Relaxed structures: Im-3m Cr(100) on Fm-3m VN(100)

1 cell of Cr(100) on 1 of VN(100), with [001] along [011]; the film is strained by −1.8% and −1.8% in the plane and +1.9% along its normal. The learned potential PET-MAD placed the film on the substrate, for up to three pairs of terminations. DFT then relaxed up to 6 Å on each side of the interface, with the rest of the substrate held and the rest of the film rigid, and the same atoms of each slab alone.

The strained slab of Im-3m Cr(100) alone (Cr8), relaxed in r2SCAN+rVV10:
8
Lattice="2.8987 0 0 0 2.8987 0 0 0 24" pbc="T T F"
Cr 1.456 1.409 6.795
Cr 0.007 2.858 8.268
Cr 1.456 1.408 9.775
Cr 0.007 2.858 11.265
Cr 1.456 1.408 12.752
Cr 0.007 2.858 14.256
Cr 1.456 1.408 15.76
Cr 0.007 2.858 17.264
